Relaxed structures from a DFT study of interstitial Na at the coherent twin boundary on (111) in BAs (F-43m)

They can include metastable forms and reference structures, such as a clean host or a free molecule. Learned potentials proposed many of the starting structures, and made any amorphous part.

A guest at one site (As144B144Na, charge +1), relaxed in r2SCAN:
289
Lattice="10.1496 -5.8599 0 0 11.7198 0 0 0 33.1905" pbc="T T T"
Na 1.692 0.977 1.355
As 8.445 -2.922 2.058
As 3.543 -0.092 2.124
As 6.797 -0.004 2.058
As 10.139 0.029 2.058
As 5.088 2.938 2.058
As 8.439 2.906 2.058
As 1.692 3.115 2.124
As 9.99 5.768 2.124
As 3.395 5.889 2.058
As 6.736 5.856 2.058
As 1.692 8.775 2.058
As 5.094 8.766 2.058
B 10.108 -3.882 2.79
B 5.178 -1.036 2.797
B 8.473 -0.973 2.759
B 6.762 1.94 2.759
B 3.426 1.978 2.79
B 10.14 1.965 2.759
B 8.355 4.824 2.797
B 5.061 4.887 2.759
B 1.692 5.003 2.797
B 3.393 7.825 2.759
B 6.771 7.8 2.759
B 1.692 10.695 2.79
As 10.142 -3.902 4.848
As 8.462 -0.975 4.833
As 3.391 1.958 4.848
As 6.766 1.95 4.833
As 10.147 1.955 4.833
As 5.072 4.885 4.833
As 3.386 7.816 4.833
As 6.767 7.81 4.833
As 1.692 10.734 4.848
As 5.095 -0.988 4.859
As 1.692 4.907 4.859
As 8.438 4.872 4.859
B 3.39 -1.957 5.529
B 6.781 -1.961 5.536
B 1.692 0.977 5.519
B 5.082 0.974 5.529
B 8.458 0.977 5.523
B 0 3.914 5.529
B 3.384 3.915 5.529
B 6.753 3.899 5.536
B 10.144 3.903 5.529
B 5.075 6.837 5.523
B 8.452 6.833 5.529
B 1.692 6.853 5.536
As 3.386 -1.954 7.597
As 6.773 -1.957 7.601
As 1.692 0.977 7.591
As 5.077 0.975 7.597
As 8.458 0.977 7.593
As 0.001 3.91 7.597
As 3.383 3.91 7.597
As 6.76 3.903 7.601
As 10.147 3.906 7.597
As 1.692 6.844 7.601
As 5.075 6.837 7.593
As 8.456 6.835 7.597
B 5.078 -2.931 8.284
B 8.461 -2.931 8.287
B 0 0 8.281
B 3.384 0 8.281
B 6.769 -0.001 8.284
B 1.692 2.931 8.281
B 5.072 2.928 8.287
B 8.456 2.929 8.284
B 0.001 5.863 8.284
B 3.383 5.863 8.284
B 6.764 5.859 8.284
B 1.692 8.794 8.287
As 5.076 -2.93 10.375
As 8.46 -2.93 10.376
As 0 0 10.373
As 3.383 0 10.373
As 6.767 0 10.375
As 1.692 2.93 10.373
As 5.074 2.929 10.376
As 8.458 2.93 10.375
As 0 5.861 10.375
As 3.384 5.861 10.375
As 6.766 5.86 10.375
As 1.692 8.792 10.376
B 8.458 -4.884 11.066
B 3.384 -1.953 11.066
B 6.767 -1.954 11.066
B 1.692 0.977 11.065
B 5.075 0.976 11.066
B 8.458 0.977 11.067
B 0.001 3.907 11.066
B 3.382 3.907 11.066
B 6.766 3.906 11.066
B 1.692 6.837 11.067
B 5.075 6.837 11.067
B -0.001 9.767 11.066
As 8.458 -4.883 13.132
As 3.384 -1.953 13.132
As 6.767 -1.953 13.133
As 1.692 0.977 13.131
As 5.075 0.976 13.132
As 8.458 0.977 13.133
As 0.001 3.907 13.132
As 3.383 3.907 13.132
As 6.766 3.907 13.133
As 1.692 6.837 13.133
As 5.075 6.837 13.133
As 0 9.767 13.132
B 6.767 -3.907 13.819
B 1.692 -0.976 13.818
B 5.075 -0.977 13.819
B 8.458 -0.977 13.819
B 0 1.953 13.818
B 3.383 1.953 13.818
B 6.766 1.953 13.819
B 1.692 4.884 13.819
B 5.075 4.883 13.819
B 8.458 4.883 13.819
B 0 7.813 13.819
B 3.383 7.813 13.819
As 6.767 -3.906 15.888
As 1.692 -0.976 15.888
As 5.075 -0.976 15.888
As 8.458 -0.976 15.888
As 0 1.953 15.888
As 3.383 1.953 15.888
As 6.767 1.953 15.888
As 1.692 4.884 15.888
As 5.075 4.883 15.888
As 8.458 4.883 15.888
As 0 7.814 15.888
As 3.383 7.814 15.888
B 5.075 -2.93 16.575
B 8.458 -2.93 16.575
B 0 0 16.575
B 3.383 0 16.575
B 6.766 0 16.575
B 1.692 2.93 16.575
B 5.075 2.93 16.575
B 8.458 2.93 16.575
B 0 5.86 16.575
B 3.383 5.86 16.575
B 6.767 5.86 16.575
B 1.692 8.79 16.575
As 5.075 -2.93 18.644
As 8.458 -2.93 18.644
As 0 0 18.644
As 3.383 0 18.644
As 6.767 0 18.644
As 1.692 2.93 18.644
As 5.075 2.93 18.644
As 8.458 2.93 18.644
As 0 5.86 18.644
As 3.383 5.86 18.644
As 6.767 5.86 18.644
As 1.692 8.79 18.644
B 8.458 -4.883 19.332
B 3.383 -1.953 19.332
B 6.767 -1.953 19.331
B 1.692 0.977 19.332
B 5.075 0.977 19.332
B 8.458 0.977 19.331
B 0 3.907 19.332
B 3.383 3.907 19.332
B 6.767 3.907 19.331
B 1.692 6.837 19.331
B 5.075 6.837 19.331
B 0 9.767 19.332
As 8.458 -4.883 21.4
As 3.384 -1.953 21.4
As 6.767 -1.953 21.4
As 1.692 0.977 21.401
As 5.075 0.977 21.4
As 8.458 0.977 21.399
As 0 3.907 21.4
As 3.384 3.907 21.4
As 6.767 3.907 21.4
As 1.692 6.837 21.4
As 5.075 6.837 21.399
As 0 9.767 21.4
B 6.766 -3.906 22.087
B 1.692 -0.977 22.088
B 5.075 -0.977 22.088
B 8.458 -0.976 22.088
B 0 1.954 22.088
B 3.384 1.954 22.088
B 6.767 1.953 22.087
B 1.692 4.884 22.088
B 5.075 4.884 22.087
B 8.458 4.883 22.088
B 0 7.813 22.088
B 3.384 7.813 22.088
As 6.766 -3.906 24.155
As 1.692 -0.977 24.156
As 5.076 -0.976 24.156
As 8.458 -0.975 24.155
As 0 1.954 24.156
As 3.385 1.954 24.156
As 6.768 1.954 24.155
As 1.692 4.885 24.156
As 5.076 4.885 24.155
As 8.458 4.883 24.156
As 0 7.813 24.155
As 3.384 7.813 24.155
B 5.074 -2.93 24.847
B 8.455 -2.928 24.842
B -0.001 0 24.844
B 3.385 0 24.844
B 6.766 0.001 24.847
B 1.692 2.932 24.844
B 5.078 2.932 24.842
B 8.459 2.93 24.847
B 0 5.86 24.847
B 3.384 5.86 24.847
B 6.767 5.861 24.846
B 1.692 8.787 24.842
As 5.074 -2.93 26.938
As 8.452 -2.926 26.93
As 3.386 -0.001 26.934
As 6.767 0.002 26.938
As 1.692 2.933 26.934
As 5.082 2.934 26.93
As 8.459 2.93 26.938
As -0.001 5.86 26.938
As 3.384 5.86 26.938
As 6.767 5.862 26.938
As 10.147 5.859 26.934
As 1.692 8.783 26.931
B 6.765 -3.905 27.634
B 10.142 -3.901 27.616
B 5.077 -0.977 27.635
B 8.457 -0.975 27.634
B 3.392 1.959 27.616
B 6.769 1.955 27.634
B 1.692 4.885 27.635
B 5.077 4.885 27.634
B 8.457 4.883 27.634
B 0 7.812 27.634
B 3.384 7.812 27.634
B 1.692 10.735 27.616
As 6.763 -3.904 29.701
As 10.131 -3.895 29.673
As 5.078 -0.978 29.702
As 8.455 -0.974 29.701
As 3.402 1.965 29.673
As 6.77 1.955 29.701
As 1.692 4.887 29.703
As 5.078 4.886 29.701
As 8.456 4.882 29.702
As 0 7.81 29.701
As 3.384 7.81 29.701
As 1.692 10.722 29.674
B 1.692 0.977 30.269
B 6.769 -1.954 30.399
B 10.148 -1.947 30.389
B 5.081 0.977 30.389
B 8.459 0.977 30.398
B 3.386 3.913 30.389
B 6.765 3.906 30.398
B 10.147 3.903 30.389
B 1.692 6.839 30.399
B 5.075 6.837 30.398
B 8.453 6.837 30.389
B 3.387 9.763 30.389
As 1.692 0.977 32.274
As 6.771 -1.955 32.473
As 10.14 -1.936 32.463
As 5.095 0.978 32.463
As 8.458 0.977 32.473
As 3.394 3.924 32.463
As 6.762 3.905 32.473
As 10.141 3.89 32.463
As 1.692 6.842 32.473
As 5.075 6.837 32.473
As 8.439 6.838 32.462
As 3.393 9.75 32.463
B 3.43 -0.026 33.131
B 1.692 2.985 33.132
B 10.103 5.833 33.131
B 5.085 -2.935 33.17
B 8.462 -2.931 33.171
B 6.777 -0.005 33.17
B 5.072 2.929 33.171
B 8.448 2.925 33.17
B 0.001 5.872 33.17
B 3.384 5.872 33.17
B 6.757 5.855 33.17
B 1.692 8.794 33.171

A guest at one site (As144B144Na, charge +1), relaxed in r2SCAN:
289
Lattice="10.1496 -5.8599 0 0 11.7198 0 0 0 33.1905" pbc="T T T"
As 5.075 -2.93 2.039
As 8.457 -2.929 2.038
As 3.383 -0.001 2.038
As 6.764 0.001 2.037
As 10.148 0 2.038
As 1.691 2.93 2.038
As 5.075 2.93 2.038
As 8.458 2.93 2.039
As 3.384 5.86 2.038
As 6.768 5.861 2.037
As 1.691 8.787 2.037
As 0 11.719 2.038
B 6.767 -3.906 2.728
B 10.149 -3.907 2.725
B 5.074 -0.977 2.728
B 8.455 -0.975 2.723
B 3.384 1.953 2.725
B 6.766 1.954 2.728
B 1.692 4.884 2.725
B 5.078 4.885 2.723
B 8.458 4.883 2.728
B 0 7.813 2.728
B 3.384 7.813 2.728
B 1.692 10.74 2.723
As 6.766 -3.906 4.798
As 10.147 -3.908 4.793
As 5.074 -0.977 4.798
As 8.451 -0.973 4.79
As 3.385 1.952 4.793
As 6.766 1.954 4.798
As 10.149 1.953 4.798
As 1.691 4.886 4.793
As 5.081 4.887 4.79
As 8.459 4.883 4.798
As 3.384 7.812 4.798
As 1.691 10.736 4.79
B 8.457 -4.884 5.487
B 6.765 -1.952 5.488
B 10.142 -1.949 5.469
B 1.692 0.968 5.469
B 5.076 0.976 5.487
B 8.456 0.978 5.488
B 3.391 3.911 5.469
B 6.768 3.908 5.488
B 1.692 6.838 5.487
B 5.076 6.838 5.488
B 0 9.765 5.488
B 3.383 9.765 5.488
As 10.131 -1.943 7.529
As 1.691 0.955 7.529
As 3.401 3.917 7.529
As 6.763 -1.952 7.558
As 5.077 0.975 7.557
As 8.455 0.979 7.558
As 6.769 3.908 7.558
As 1.691 6.839 7.557
As 5.077 6.838 7.558
As 8.455 6.835 7.557
As 0 9.763 7.558
As 3.383 9.763 7.558
B 1.692 2.93 8.127
B 8.453 -2.932 8.246
B 3.387 -0.003 8.246
B 5.08 2.928 8.246
B -0.001 5.865 8.246
B 3.384 5.865 8.246
B 10.145 5.856 8.246
B 5.075 -2.93 8.256
B 6.766 0 8.256
B 8.458 2.93 8.256
B 6.766 5.86 8.256
B 1.692 8.79 8.256
As 1.692 2.93 10.15
As 8.438 -2.929 10.342
As 3.392 -0.018 10.342
As 10.139 0.017 10.342
As 5.095 2.931 10.342
As 10.141 5.842 10.342
As 3.394 5.877 10.342
As 5.075 -2.93 10.353
As 6.762 0.003 10.352
As 8.458 2.93 10.353
As 6.771 5.863 10.352
As 1.692 8.785 10.352
B 10.101 -1.925 11.018
B 1.691 0.921 11.018
B 3.431 3.934 11.018
B 8.462 -4.881 11.054
B 6.756 -1.947 11.055
B 5.07 0.979 11.054
B 8.447 0.982 11.055
B 6.777 3.913 11.055
B 1.692 6.832 11.054
B 5.085 6.842 11.055
B 0 9.754 11.055
B 3.383 9.754 11.055
Na 1.692 2.93 12.422
As 6.736 -1.949 13.129
As 5.087 0.97 13.129
As 8.439 1.001 13.129
As 6.797 3.911 13.129
As 10.138 3.878 13.129
As 8.446 6.829 13.129
As 1.692 6.851 13.129
As 5.094 6.861 13.129
As 3.395 9.738 13.129
As 9.991 -1.861 13.195
As 1.692 0.793 13.195
As 3.542 3.998 13.195
B 6.771 -3.893 13.83
B 5.06 -0.979 13.83
B 10.14 1.942 13.83
B 6.762 1.967 13.83
B 8.472 4.88 13.83
B 3.393 7.802 13.83
B 10.108 -3.931 13.861
B 8.355 -0.917 13.868
B 3.425 1.929 13.861
B 1.692 4.932 13.861
B 5.177 4.942 13.868
B 1.692 10.625 13.868
As 6.767 -3.903 15.904
As 10.142 -3.911 15.919
As 5.072 -0.978 15.904
As 8.438 -0.965 15.93
As 3.391 1.949 15.919
As 6.766 1.957 15.904
As 10.147 1.951 15.904
As 1.692 4.892 15.919
As 5.095 4.895 15.93
As 8.461 4.882 15.904
As 3.386 7.811 15.904
As 1.692 10.72 15.93
B 5.075 -2.93 16.594
B 8.451 -2.927 16.6
B 3.384 -0.008 16.6
B 6.752 0.008 16.607
B 10.143 0.004 16.6
B 1.692 2.93 16.59
B 5.081 2.933 16.6
B 8.458 2.93 16.594
B 3.389 5.864 16.6
B 6.781 5.868 16.607
B 1.692 8.773 16.607
B 0 11.712 16.6
As 5.075 -2.93 18.666
As 8.456 -2.928 18.67
As 3.383 -0.003 18.67
As 6.76 0.004 18.673
As 10.147 0.001 18.67
As 1.692 2.93 18.664
As 5.077 2.932 18.67
As 8.458 2.93 18.666
As 3.386 5.861 18.67
As 6.773 5.864 18.673
As 1.692 8.783 18.673
As 0.001 11.717 18.67
B 8.461 -4.881 19.358
B 6.764 -1.952 19.356
B 1.692 0.976 19.353
B 5.072 0.978 19.358
B 8.455 0.978 19.356
B -0.001 3.907 19.353
B 3.384 3.907 19.353
B 6.769 3.908 19.356
B 1.692 6.833 19.358
B 5.077 6.838 19.356
B 0 9.764 19.356
B 3.383 9.764 19.356
As 8.46 -4.882 21.427
As 3.383 -1.954 21.425
As 6.766 -1.953 21.425
As 1.692 0.977 21.424
As 5.073 0.978 21.427
As 8.457 0.977 21.425
As 0 3.907 21.424
As 3.383 3.907 21.424
As 6.767 3.907 21.425
As 1.692 6.835 21.427
As 5.076 6.837 21.425
As 0 9.766 21.425
B 6.767 -3.906 22.112
B 1.692 -0.977 22.11
B 5.074 -0.977 22.112
B 8.458 -0.977 22.11
B 0.001 1.954 22.112
B 3.382 1.954 22.112
B 6.766 1.954 22.112
B 1.692 4.882 22.112
B 5.075 4.883 22.11
B 8.459 4.883 22.112
B 0 7.812 22.112
B 3.383 7.812 22.112
As 6.767 -3.906 24.179
As 1.692 -0.977 24.179
As 5.075 -0.977 24.179
As 8.458 -0.977 24.179
As 0.001 1.954 24.18
As 3.383 1.954 24.18
As 6.766 1.954 24.179
As 1.692 4.883 24.18
As 5.075 4.883 24.179
As 8.458 4.883 24.179
As 0 7.813 24.179
As 3.383 7.813 24.179
B 5.075 -2.93 24.867
B 8.458 -2.93 24.867
B 0 0 24.867
B 3.383 0 24.867
B 6.766 0 24.867
B 1.692 2.93 24.868
B 5.075 2.93 24.867
B 8.458 2.93 24.867
B 0 5.86 24.867
B 3.383 5.86 24.867
B 6.766 5.86 24.867
B 1.692 8.79 24.867
As 5.075 -2.93 26.958
As 8.458 -2.93 26.958
As 0 0 26.958
As 3.383 0 26.958
As 6.766 0 26.958
As 1.691 2.93 26.958
As 5.075 2.93 26.958
As 8.458 2.93 26.958
As 0 5.86 26.958
As 3.383 5.86 26.958
As 6.766 5.86 26.958
As 1.691 8.79 26.958
B 6.767 -3.907 27.65
B 1.692 -0.977 27.65
B 5.075 -0.977 27.65
B 8.458 -0.977 27.65
B 0 1.953 27.65
B 3.383 1.953 27.65
B 6.766 1.953 27.65
B 1.692 4.883 27.65
B 5.075 4.883 27.65
B 8.458 4.883 27.65
B 0 7.813 27.65
B 3.383 7.813 27.65
As 6.766 -3.907 29.716
As 1.691 -0.977 29.716
As 5.074 -0.977 29.716
As 8.458 -0.977 29.716
As 0 1.953 29.716
As 3.383 1.953 29.716
As 6.766 1.953 29.716
As 1.691 4.883 29.716
As 5.075 4.883 29.716
As 8.458 4.883 29.716
As 0 7.813 29.716
As 3.383 7.813 29.716
B 8.458 -4.883 30.403
B 3.383 -1.953 30.403
B 6.766 -1.953 30.403
B 1.692 0.977 30.403
B 5.075 0.977 30.403
B 8.458 0.977 30.403
B 0 3.907 30.403
B 3.383 3.907 30.403
B 6.767 3.907 30.403
B 1.692 6.836 30.403
B 5.075 6.837 30.403
B 0 9.766 30.403
As 8.458 -4.883 32.471
As 3.383 -1.954 32.472
As 6.766 -1.953 32.472
As 1.691 0.976 32.472
As 5.074 0.977 32.471
As 8.457 0.977 32.472
As 0 3.907 32.472
As 3.383 3.907 32.472
As 6.767 3.907 32.472
As 1.691 6.836 32.471
As 5.075 6.837 32.472
As 0 9.766 32.472
B 5.075 -2.93 33.16
B 8.458 -2.93 33.159
B 0 0 33.159
B 3.383 0 33.159
B 6.765 0.001 33.159
B 1.692 2.93 33.16
B 5.075 2.93 33.159
B 8.458 2.93 33.16
B 0 5.86 33.159
B 3.383 5.86 33.159
B 6.767 5.861 33.159
B 1.692 8.789 33.159

A guest at one site (As144B144Na, charge +1), relaxed in r2SCAN:
289
Lattice="10.1496 -5.8599 0 0 11.7198 0 0 0 33.1905" pbc="T T T"
As 8.454 -2.928 2.034
As 3.383 -0.022 2.007
As 6.769 -0.001 2.036
As 10.146 0.002 2.034
As 1.672 2.941 2.007
As 5.094 2.941 2.007
As 8.461 2.932 2.034
As 3.383 5.863 2.036
As 6.769 5.862 2.034
As 10.147 5.859 2.036
As 1.691 8.786 2.034
As 5.075 8.786 2.034
B 3.383 1.954 2.603
B 6.766 -3.906 2.731
B 10.144 -3.907 2.723
B 5.078 -0.981 2.723
B 8.459 -0.977 2.732
B 6.772 1.953 2.723
B 1.689 4.889 2.723
B 5.077 4.889 2.723
B 8.457 4.883 2.732
B 0 7.814 2.731
B 3.383 7.815 2.732
B 1.688 10.738 2.723
As 3.383 1.954 4.609
As 6.766 -3.906 4.806
As 10.13 -3.905 4.796
As 5.084 -0.994 4.796
As 8.462 -0.979 4.806
As 6.786 1.955 4.796
As 1.681 4.9 4.796
As 5.085 4.9 4.796
As 8.454 4.881 4.806
As 0 7.814 4.806
As 3.383 7.818 4.806
As 1.683 10.726 4.796
B 6.776 -1.959 5.503
B 3.383 -1.95 5.505
B 5.122 0.95 5.465
B 1.645 0.95 5.464
B 8.468 0.971 5.503
B 0.003 3.905 5.505
B 6.764 3.905 5.505
B 10.14 3.901 5.503
B 3.383 3.961 5.465
B 1.692 6.848 5.503
B 5.075 6.848 5.503
B 8.448 6.831 5.503
Na 3.383 1.954 6.882
As 6.785 -1.977 7.58
As 10.136 -1.945 7.581
As 1.53 0.884 7.642
As 5.236 0.884 7.643
As 8.489 0.973 7.58
As 6.78 3.915 7.581
As 10.131 3.883 7.58
As 3.383 4.094 7.643
As 8.427 6.833 7.58
As 1.68 6.865 7.58
As 5.086 6.865 7.58
As 3.383 9.752 7.581
B 5.086 -2.919 8.284
B 8.462 -2.944 8.284
B 6.87 -0.059 8.32
B 3.383 -0.048 8.312
B 8.454 2.916 8.284
B 1.65 2.955 8.312
B 5.117 2.955 8.312
B 10.047 5.801 8.32
B 0.015 5.864 8.284
B 6.752 5.864 8.284
B 3.383 5.98 8.32
B 1.681 8.801 8.284
As 5.078 -2.926 10.379
As 8.46 -2.934 10.379
As 3.383 -0.009 10.391
As 6.788 -0.012 10.402
As 1.683 2.935 10.391
As 5.084 2.935 10.391
As 8.457 2.926 10.379
As 10.128 5.848 10.402
As 0.005 5.861 10.379
As 3.383 5.885 10.402
As 6.762 5.861 10.379
As 1.689 8.794 10.379
B 6.771 -1.962 11.083
B 10.145 -1.95 11.08
B 1.685 0.973 11.069
B 5.081 0.973 11.069
B 8.468 0.977 11.083
B 3.383 3.914 11.069
B 6.771 3.91 11.08
B 10.145 3.898 11.083
B 1.686 6.845 11.083
B 5.08 6.845 11.083
B 8.448 6.837 11.083
B 3.383 9.761 11.08
As 8.455 -4.882 13.148
As 6.768 -1.956 13.148
As 10.147 -1.951 13.145
As 1.689 0.976 13.14
As 5.078 0.976 13.14
As 8.462 0.978 13.148
As 3.383 3.91 13.14
As 6.769 3.909 13.145
As 10.148 3.904 13.148
As 1.69 6.84 13.148
As 5.077 6.84 13.148
As 3.383 9.764 13.145
B 6.767 -3.906 13.838
B 10.148 -3.906 13.829
B 5.075 -0.978 13.829
B 8.458 -0.976 13.833
B 3.383 1.954 13.822
B 6.768 1.954 13.829
B 1.691 4.885 13.829
B 5.076 4.885 13.829
B 8.459 4.884 13.833
B 0 7.814 13.838
B 3.383 7.813 13.833
B 1.691 10.742 13.829
As 6.767 -3.906 15.904
As 1.692 -0.976 15.899
As 5.075 -0.976 15.899
As 8.458 -0.976 15.902
As 0 1.954 15.899
As 3.384 1.954 15.895
As 6.767 1.954 15.899
As 1.692 4.884 15.899
As 5.075 4.884 15.899
As 8.459 4.884 15.902
As 0 7.814 15.904
As 3.384 7.813 15.902
B 5.075 -2.929 16.588
B 8.459 -2.93 16.588
B 0 0 16.587
B 3.383 0.001 16.585
B 6.766 0 16.587
B 1.692 2.93 16.585
B 5.075 2.93 16.584
B 8.458 2.93 16.588
B 0 5.86 16.588
B 3.383 5.86 16.587
B 6.766 5.86 16.588
B 1.692 8.791 16.588
As 5.075 -2.929 18.657
As 8.459 -2.93 18.657
As 0.001 0.001 18.656
As 3.384 0.001 18.655
As 6.766 0.001 18.656
As 1.692 2.93 18.655
As 5.075 2.93 18.655
As 8.458 2.93 18.657
As 0.001 5.86 18.657
As 3.384 5.86 18.656
As 6.766 5.86 18.657
As 1.692 8.791 18.657
B 8.458 -4.883 19.343
B 3.383 -1.952 19.343
B 6.767 -1.953 19.343
B 1.692 0.977 19.342
B 5.075 0.977 19.342
B 8.458 0.977 19.343
B 0.001 3.907 19.343
B 3.383 3.907 19.342
B 6.766 3.907 19.343
B 1.692 6.837 19.343
B 5.075 6.837 19.343
B 0 9.767 19.343
As 8.458 -4.883 21.412
As 3.383 -1.953 21.412
As 6.767 -1.953 21.412
As 1.692 0.977 21.412
As 5.075 0.977 21.412
As 8.458 0.977 21.412
As 0.001 3.907 21.412
As 3.383 3.907 21.412
As 6.766 3.907 21.412
As 1.692 6.837 21.412
As 5.075 6.837 21.412
As 0 9.767 21.412
B 6.767 -3.906 22.099
B 1.692 -0.976 22.099
B 5.075 -0.976 22.099
B 8.458 -0.977 22.099
B 0 1.953 22.099
B 3.383 1.954 22.099
B 6.766 1.953 22.099
B 1.692 4.883 22.099
B 5.075 4.883 22.099
B 8.458 4.883 22.099
B 0 7.813 22.099
B 3.383 7.814 22.099
As 6.767 -3.906 24.167
As 1.692 -0.976 24.167
As 5.075 -0.976 24.167
As 8.458 -0.976 24.167
As 0 1.954 24.167
As 3.383 1.954 24.167
As 6.767 1.954 24.167
As 1.692 4.884 24.167
As 5.075 4.884 24.167
As 8.458 4.884 24.167
As 0 7.814 24.166
As 3.383 7.814 24.167
B 5.075 -2.93 24.855
B 8.458 -2.93 24.855
B 0 0 24.855
B 3.383 0 24.856
B 6.766 0 24.855
B 1.692 2.93 24.856
B 5.075 2.93 24.856
B 8.458 2.93 24.855
B 0 5.86 24.855
B 3.383 5.86 24.855
B 6.767 5.86 24.855
B 1.692 8.79 24.855
As 5.075 -2.93 26.946
As 8.458 -2.93 26.946
As 0 0 26.945
As 3.383 0 26.946
As 6.766 0 26.945
As 1.691 2.93 26.946
As 5.075 2.93 26.946
As 8.458 2.93 26.946
As 0 5.86 26.946
As 3.383 5.86 26.945
As 6.767 5.86 26.946
As 1.692 8.79 26.946
B 6.767 -3.906 27.64
B 1.692 -0.977 27.639
B 5.075 -0.977 27.639
B 8.457 -0.976 27.639
B 0 1.954 27.639
B 3.383 1.954 27.64
B 6.767 1.954 27.639
B 1.692 4.884 27.639
B 5.075 4.884 27.639
B 8.459 4.884 27.639
B 0 7.814 27.64
B 3.383 7.812 27.639
As 6.766 -3.906 29.706
As 1.691 -0.977 29.704
As 5.075 -0.977 29.704
As 8.456 -0.975 29.703
As -0.001 1.954 29.704
As 3.383 1.953 29.705
As 6.767 1.954 29.704
As 1.691 4.884 29.704
As 5.076 4.884 29.704
As 8.46 4.885 29.703
As 0 7.813 29.706
As 3.383 7.811 29.703
B 8.458 -4.883 30.394
B 6.766 -1.953 30.394
B 10.147 -1.951 30.389
B 1.691 0.976 30.392
B 5.076 0.976 30.392
B 8.458 0.977 30.394
B 3.383 3.908 30.392
B 6.769 3.909 30.389
B 1.691 6.836 30.394
B 5.075 6.836 30.394
B 0.001 9.767 30.394
B 3.383 9.763 30.389
As 8.458 -4.882 32.464
As 6.765 -1.953 32.464
As 10.143 -1.949 32.456
As 1.689 0.975 32.459
As 5.077 0.975 32.459
As 8.457 0.978 32.464
As 3.383 3.91 32.459
As 6.773 3.91 32.456
As 1.691 6.836 32.464
As 5.075 6.836 32.464
As 0.001 9.766 32.464
As 3.383 9.759 32.456
B 3.383 -0.009 33.136
B 1.684 2.935 33.136
B 5.083 2.935 33.136
B 10.148 -5.86 33.155
B 8.456 -2.929 33.153
B 6.768 0 33.155
B 10.148 0.001 33.153
B 8.46 2.931 33.153
B 3.383 5.862 33.155
B 6.768 5.861 33.153
B 1.691 8.788 33.153
B 5.075 8.788 33.153
